Relaxed structures from a DFT study of CCH2CH2CCCH2CHC adsorbed on Ir(211)

They can include metastable forms and reference structures, such as a clean host or a free molecule. Learned potentials proposed many of the starting structures, and made any amorphous part.

A slab (C8H7Ir72), relaxed in rev-vdW-DF2 with the first 36 atoms held:
87
Lattice="10.5678 0 0 -2.1136 10.3543 0 0 0 25" pbc="T T F"
Ir 9.511 0.863 6
Ir 7.397 2.589 6
Ir 5.284 4.314 6
Ir 3.17 6.04 6
Ir 1.057 7.766 6
Ir -1.057 9.492 6
Ir 3.523 0 6.788
Ir 1.409 1.726 6.788
Ir -0.705 3.451 6.788
Ir 7.75 5.177 6.788
Ir 5.636 6.903 6.788
Ir 3.523 8.629 6.788
Ir 5.988 0.863 7.575
Ir 3.875 2.589 7.575
Ir 1.761 4.314 7.575
Ir -0.352 6.04 7.575
Ir 8.102 7.766 7.575
Ir 5.988 9.492 7.575
Ir 0 0 8.363
Ir 8.454 1.726 8.363
Ir 6.341 3.451 8.363
Ir 4.227 5.177 8.363
Ir 2.114 6.903 8.363
Ir 0 8.629 8.363
Ir 2.466 0.863 9.151
Ir 0.352 2.589 9.151
Ir 8.806 4.314 9.151
Ir 6.693 6.04 9.151
Ir 4.579 7.766 9.151
Ir 2.466 9.492 9.151
Ir 7.045 0 9.938
Ir 4.932 1.726 9.938
Ir 2.818 3.451 9.938
Ir 0.705 5.177 9.938
Ir -1.409 6.903 9.938
Ir 7.045 8.629 9.938
Ir 9.495 0.846 10.719
Ir 7.379 2.578 10.718
Ir 5.274 4.302 10.72
Ir 3.155 6.023 10.718
Ir 1.042 7.749 10.719
Ir -1.069 9.475 10.718
Ir 1.398 1.693 11.479
Ir 9.847 3.434 11.453
Ir 7.731 5.162 11.46
Ir 5.621 6.896 11.457
Ir 3.51 8.613 11.464
Ir 1.389 10.336 11.507
Ir 5.981 0.88 12.265
Ir 3.902 2.598 12.287
Ir 1.774 4.309 12.253
Ir -0.358 6.057 12.263
Ir 8.097 7.778 12.254
Ir 5.99 9.492 12.251
Ir 10.545 0.003 13.12
Ir 8.446 1.744 13.113
Ir 6.336 3.449 13.147
Ir 4.249 5.181 13.133
Ir 2.122 6.915 13.136
Ir -0.011 8.62 13.137
Ir 2.379 0.827 13.83
Ir 0.304 2.606 13.766
Ir 8.799 4.325 13.784
Ir 6.694 6.041 13.784
Ir 4.566 7.719 13.759
Ir 2.458 9.43 13.847
Ir 0.645 5.13 14.502
Ir 9.101 6.853 14.509
Ir 2.724 3.543 14.576
Ir 7.027 8.567 14.623
Ir 4.982 10.323 14.599
Ir 4.918 1.644 14.681
C 3.107 1.912 15.551
C 2.468 10.117 15.791
C 6.055 9.463 15.992
C 2.41 0.778 16.071
C 5.863 0.176 16.173
H 1.404 0.89 16.489
H 0.741 9.061 16.549
C 1.205 10.058 16.621
C 5.596 9.521 17.412
C 6.557 0.21 17.514
H 6.988 1.209 17.677
H 5.226 8.513 17.681
H 1.42 10.26 17.689
H 6.43 9.742 18.099
H 3.764 10.341 18.354

A slab (C8H7Ir72), relaxed in rev-vdW-DF2 with the first 36 atoms held:
87
Lattice="10.5678 0 0 -2.1136 10.3543 0 0 0 25" pbc="T T F"
Ir 9.511 0.863 6
Ir 7.397 2.589 6
Ir 5.284 4.314 6
Ir 3.17 6.04 6
Ir 1.057 7.766 6
Ir -1.057 9.492 6
Ir 3.523 0 6.788
Ir 1.409 1.726 6.788
Ir -0.705 3.451 6.788
Ir 7.75 5.177 6.788
Ir 5.636 6.903 6.788
Ir 3.523 8.629 6.788
Ir 5.988 0.863 7.575
Ir 3.875 2.589 7.575
Ir 1.761 4.314 7.575
Ir -0.352 6.04 7.575
Ir 8.102 7.766 7.575
Ir 5.988 9.492 7.575
Ir 0 0 8.363
Ir 8.454 1.726 8.363
Ir 6.341 3.451 8.363
Ir 4.227 5.177 8.363
Ir 2.114 6.903 8.363
Ir 0 8.629 8.363
Ir 2.466 0.863 9.151
Ir 0.352 2.589 9.151
Ir 8.806 4.314 9.151
Ir 6.693 6.04 9.151
Ir 4.579 7.766 9.151
Ir 2.466 9.492 9.151
Ir 7.045 0 9.938
Ir 4.932 1.726 9.938
Ir 2.818 3.451 9.938
Ir 0.705 5.177 9.938
Ir -1.409 6.903 9.938
Ir 7.045 8.629 9.938
Ir 9.498 0.848 10.714
Ir 7.382 2.573 10.719
Ir 5.273 4.301 10.723
Ir 3.16 6.026 10.717
Ir 1.045 7.75 10.721
Ir -1.073 9.479 10.718
Ir 9.853 3.434 11.446
Ir 1.4 1.7 11.471
Ir 7.734 5.158 11.451
Ir 5.622 6.896 11.468
Ir 3.517 8.611 11.477
Ir 1.382 10.337 11.498
Ir 8.087 7.767 12.242
Ir 5.996 9.5 12.243
Ir 5.979 0.871 12.27
Ir 3.901 2.6 12.296
Ir 1.772 4.307 12.25
Ir -0.349 6.05 12.257
Ir 10.532 0.008 13.137
Ir 8.447 1.736 13.118
Ir 6.339 3.442 13.141
Ir 4.249 5.187 13.14
Ir 2.131 6.915 13.144
Ir -0.02 8.613 13.127
Ir 2.369 0.824 13.821
Ir 0.3 2.602 13.761
Ir 8.803 4.323 13.781
Ir 6.711 5.989 13.772
Ir 2.404 9.445 13.814
Ir 4.564 7.704 13.856
Ir 0.645 5.127 14.503
Ir 9.108 6.846 14.505
Ir 2.709 3.559 14.583
Ir 7.094 8.554 14.565
Ir 4.934 10.351 14.559
Ir 4.887 1.661 14.687
C 3.074 1.921 15.548
C 5.373 8.615 15.537
C 2.418 10.139 15.759
C 2.368 0.789 16.06
C 5.847 0.013 16.161
H 1.363 0.906 16.478
H 0.699 9.068 16.522
C 1.162 10.066 16.599
C 4.928 8.486 16.982
H 4.119 7.738 17.051
C 4.392 9.887 17.426
H 5.755 8.143 17.625
H 7.347 0.179 17.711
H 1.385 10.261 17.667
H 3.698 9.8 18.279

A slab (C8H7Ir72), relaxed in rev-vdW-DF2 with the first 36 atoms held:
87
Lattice="10.5678 0 0 -2.1136 10.3543 0 0 0 25" pbc="T T F"
Ir 9.511 0.863 6
Ir 7.397 2.589 6
Ir 5.284 4.314 6
Ir 3.17 6.04 6
Ir 1.057 7.766 6
Ir -1.057 9.492 6
Ir 3.523 0 6.788
Ir 1.409 1.726 6.788
Ir -0.705 3.451 6.788
Ir 7.75 5.177 6.788
Ir 5.636 6.903 6.788
Ir 3.523 8.629 6.788
Ir 5.988 0.863 7.575
Ir 3.875 2.589 7.575
Ir 1.761 4.314 7.575
Ir -0.352 6.04 7.575
Ir 8.102 7.766 7.575
Ir 5.988 9.492 7.575
Ir 0 0 8.363
Ir 8.454 1.726 8.363
Ir 6.341 3.451 8.363
Ir 4.227 5.177 8.363
Ir 2.114 6.903 8.363
Ir 0 8.629 8.363
Ir 2.466 0.863 9.151
Ir 0.352 2.589 9.151
Ir 8.806 4.314 9.151
Ir 6.693 6.04 9.151
Ir 4.579 7.766 9.151
Ir 2.466 9.492 9.151
Ir 7.045 0 9.938
Ir 4.932 1.726 9.938
Ir 2.818 3.451 9.938
Ir 0.705 5.177 9.938
Ir -1.409 6.903 9.938
Ir 7.045 8.629 9.938
Ir 9.503 0.844 10.708
Ir 7.393 2.573 10.712
Ir 5.27 4.295 10.702
Ir 3.16 6.019 10.714
Ir 1.046 7.756 10.72
Ir -1.068 9.471 10.725
Ir 3.513 0.001 11.451
Ir 1.398 1.704 11.463
Ir 9.845 3.445 11.49
Ir 7.714 5.142 11.487
Ir 5.596 6.847 11.473
Ir 3.503 8.605 11.463
Ir 5.999 9.487 12.243
Ir 5.993 0.867 12.251
Ir 3.867 2.617 12.256
Ir 1.769 4.319 12.25
Ir -0.337 6.054 12.27
Ir 8.119 7.766 12.255
Ir 8.458 1.707 13.105
Ir 2.126 6.9 13.098
Ir 0.02 8.631 13.136
Ir 0.015 0.001 13.157
Ir 6.332 3.438 13.172
Ir 4.294 5.202 13.334
Ir 2.44 0.839 13.789
Ir 0.327 2.526 13.759
Ir 4.587 7.787 13.789
Ir 2.461 9.467 13.79
Ir 8.814 4.227 13.879
Ir 6.715 6.128 13.871
Ir 4.861 1.642 14.484
Ir 9.161 6.86 14.53
Ir 6.998 8.682 14.515
Ir 4.886 10.291 14.495
Ir 2.814 3.424 14.632
Ir 0.694 5.117 14.556
C 5.735 3.411 15.183
C 4.609 4.336 15.286
C 7.907 5.506 15.352
C 2.128 4.914 15.752
C 8.011 4.26 16.003
H 7.234 2.299 16.244
C 6.833 3.328 16.23
H 2.984 6.768 16.252
C 4.414 5.13 16.57
C 3.005 5.727 16.629
H 8.845 4.112 16.701
H 5.19 5.91 16.669
H 6.422 3.515 17.241
H 4.545 4.424 17.409
H 2.604 5.757 17.657

A slab (C8H7Ir72), relaxed in rev-vdW-DF2 with the first 36 atoms held:
87
Lattice="10.5678 0 0 -2.1136 10.3543 0 0 0 25" pbc="T T F"
Ir 9.511 0.863 6
Ir 7.397 2.589 6
Ir 5.284 4.314 6
Ir 3.17 6.04 6
Ir 1.057 7.766 6
Ir -1.057 9.492 6
Ir 3.523 0 6.788
Ir 1.409 1.726 6.788
Ir -0.705 3.451 6.788
Ir 7.75 5.177 6.788
Ir 5.636 6.903 6.788
Ir 3.523 8.629 6.788
Ir 5.988 0.863 7.575
Ir 3.875 2.589 7.575
Ir 1.761 4.314 7.575
Ir -0.352 6.04 7.575
Ir 8.102 7.766 7.575
Ir 5.988 9.492 7.575
Ir 0 0 8.363
Ir 8.454 1.726 8.363
Ir 6.341 3.451 8.363
Ir 4.227 5.177 8.363
Ir 2.114 6.903 8.363
Ir 0 8.629 8.363
Ir 2.466 0.863 9.151
Ir 0.352 2.589 9.151
Ir 8.806 4.314 9.151
Ir 6.693 6.04 9.151
Ir 4.579 7.766 9.151
Ir 2.466 9.492 9.151
Ir 7.045 0 9.938
Ir 4.932 1.726 9.938
Ir 2.818 3.451 9.938
Ir 0.705 5.177 9.938
Ir -1.409 6.903 9.938
Ir 7.045 8.629 9.938
Ir 9.502 0.854 10.709
Ir 7.392 2.577 10.708
Ir 5.278 4.299 10.72
Ir 3.158 6.024 10.719
Ir 1.043 7.75 10.715
Ir -1.069 9.48 10.724
Ir 1.383 1.702 11.488
Ir 9.843 3.404 11.495
Ir 7.747 5.161 11.453
Ir 5.618 6.888 11.45
Ir 3.499 8.611 11.48
Ir 1.404 10.336 11.514
Ir 6.001 0.862 12.226
Ir 5.969 9.484 12.211
Ir 3.877 2.598 12.251
Ir 1.774 4.32 12.258
Ir -0.348 6.04 12.251
Ir 8.095 7.769 12.254
Ir 6.393 3.451 13.112
Ir 4.242 5.175 13.14
Ir -0.018 8.625 13.129
Ir 8.407 10.348 13.139
Ir 8.469 1.694 13.235
Ir 2.123 6.901 13.156
Ir 8.81 4.322 13.797
Ir 6.687 6.002 13.775
Ir 4.585 7.695 13.766
Ir 2.418 0.82 13.872
Ir 0.39 2.637 13.922
Ir 2.359 9.418 13.871
Ir 4.992 1.82 14.492
Ir 2.843 3.436 14.54
Ir 0.65 5.187 14.515
Ir 9.09 6.848 14.497
Ir 6.987 8.574 14.504
Ir 4.876 10.255 14.583
C 8.997 0.318 14.83
C 5.181 0.03 15.489
C 1.088 1.572 15.554
C 2.448 1.822 15.783
C 9.334 0.86 16.205
H 8.991 1.905 16.282
C 0.249 0.784 16.515
C 4.731 0.983 16.467
H -1.535 10.083 16.509
C 3.284 1.212 16.891
H 8.777 0.27 16.954
H 2.822 0.263 17.224
H 5.487 1.303 17.194
H 0.433 1.181 17.531
H 3.278 1.896 17.757

A slab (C8H7Ir72), relaxed in rev-vdW-DF2 with the first 36 atoms held:
87
Lattice="10.5678 0 0 -2.1136 10.3543 0 0 0 25" pbc="T T F"
Ir 9.511 0.863 6
Ir 7.397 2.589 6
Ir 5.284 4.314 6
Ir 3.17 6.04 6
Ir 1.057 7.766 6
Ir -1.057 9.492 6
Ir 3.523 0 6.788
Ir 1.409 1.726 6.788
Ir -0.705 3.451 6.788
Ir 7.75 5.177 6.788
Ir 5.636 6.903 6.788
Ir 3.523 8.629 6.788
Ir 5.988 0.863 7.575
Ir 3.875 2.589 7.575
Ir 1.761 4.314 7.575
Ir -0.352 6.04 7.575
Ir 8.102 7.766 7.575
Ir 5.988 9.492 7.575
Ir 0 0 8.363
Ir 8.454 1.726 8.363
Ir 6.341 3.451 8.363
Ir 4.227 5.177 8.363
Ir 2.114 6.903 8.363
Ir 0 8.629 8.363
Ir 2.466 0.863 9.151
Ir 0.352 2.589 9.151
Ir 8.806 4.314 9.151
Ir 6.693 6.04 9.151
Ir 4.579 7.766 9.151
Ir 2.466 9.492 9.151
Ir 7.045 0 9.938
Ir 4.932 1.726 9.938
Ir 2.818 3.451 9.938
Ir 0.705 5.177 9.938
Ir -1.409 6.903 9.938
Ir 7.045 8.629 9.938
Ir 9.501 0.854 10.706
Ir 7.387 2.579 10.708
Ir 5.275 4.299 10.721
Ir 3.157 6.023 10.726
Ir 1.042 7.747 10.718
Ir -1.067 9.474 10.71
Ir 5.624 6.893 11.45
Ir 1.385 1.708 11.491
Ir 9.854 3.418 11.486
Ir 7.745 5.162 11.455
Ir 3.505 8.619 11.474
Ir 1.403 10.331 11.515
Ir 6.009 0.857 12.245
Ir 5.983 9.498 12.25
Ir 3.876 2.598 12.258
Ir 1.77 4.313 12.262
Ir -0.346 6.037 12.26
Ir 8.095 7.773 12.27
Ir 8.442 1.728 13.08
Ir 6.372 3.459 13.111
Ir -0.01 8.616 13.125
Ir 8.428 10.33 13.051
Ir 4.234 5.178 13.157
Ir 2.13 6.904 13.173
Ir 8.814 4.308 13.793
Ir 6.689 6.013 13.774
Ir 4.582 7.698 13.755
Ir 2.401 0.807 13.855
Ir 2.382 9.427 13.87
Ir 0.322 2.575 13.961
Ir 4.984 1.828 14.501
Ir 2.804 3.399 14.542
Ir 0.641 5.157 14.515
Ir 9.096 6.846 14.507
Ir 7.033 8.599 14.587
Ir 4.928 10.298 14.644
C 5.201 0.055 15.498
C 0.992 1.53 15.595
C 6.579 10.18 15.612
C 2.373 1.758 15.763
C 4.693 0.986 16.47
H 8.906 1.751 16.481
C 9.3 0.729 16.615
H -1.488 10.052 16.628
C 0.256 0.74 16.651
C 3.231 1.16 16.865
H 2.805 0.188 17.178
H 5.418 1.322 17.221
H 8.929 0.372 17.596
H 0.57 1.165 17.622
H 3.185 1.826 17.745
